Relaxed surfaces of TaRhSi (Pnma)

Miller indices refer to the conventional cell with roughly a = 6.4 Å, b = 3.7 Å, c = 7.3 Å. A slab's termination, or an adsorbate's site, needn't be the most stable one. Unless it was free, the lattice is the bulk crystal's, which may come from another functional.

A (102) slab (16 Rh, 16 Si and 16 Ta atoms), relaxed in r2SCAN:
48
Lattice="3.7373 0 0 0 14.691 0 0 0 27.458" pbc="T T F"
Rh 0.934 13.281 7.616
Ta 2.803 0.355 7.93
Rh 2.803 6.753 8.206
Ta 2.803 3.739 8.647
Si 0.934 5.586 8.847
Si 2.803 12.519 8.847
Si 0.934 1.933 8.914
Si 2.803 9.029 8.878
Ta 0.934 10.835 9.588
Rh 0.934 7.934 9.868
Ta 0.934 14.235 10.134
Rh 2.803 1.732 10.566
Rh 0.934 3.797 10.624
Ta 2.803 6.012 10.936
Rh 2.803 12.323 11.261
Ta 2.803 9.343 11.578
Si 2.803 3.611 12.114
Si 2.803 14.601 12.113
Si 0.934 7.459 12.19
Si 0.934 11.148 12.202
Ta 0.934 1.722 12.711
Rh 0.934 13.44 12.998
Ta 0.934 5.059 13.301
Rh 2.803 7.273 13.674
Rh 0.934 9.336 13.784
Ta 2.803 11.55 14.157
Rh 2.803 3.169 14.46
Ta 2.803 0.196 14.747
Si 0.934 2.008 15.345
Si 2.803 5.461 15.256
Si 2.803 9.15 15.268
Si 0.934 12.998 15.344
Ta 0.934 7.266 15.88
Rh 0.934 4.286 16.197
Ta 0.934 10.596 16.522
Rh 2.803 12.812 16.834
Rh 0.934 0.185 16.892
Ta 2.803 2.374 17.324
Rh 2.803 8.674 17.59
Ta 2.803 5.774 17.87
Si 2.803 14.676 18.544
Si 0.934 4.09 18.611
Si 0.934 7.58 18.58
Si 2.803 11.023 18.611
Ta 0.934 12.869 18.811
Rh 0.934 9.856 19.252
Ta 0.934 1.563 19.528
Rh 2.803 3.328 19.842
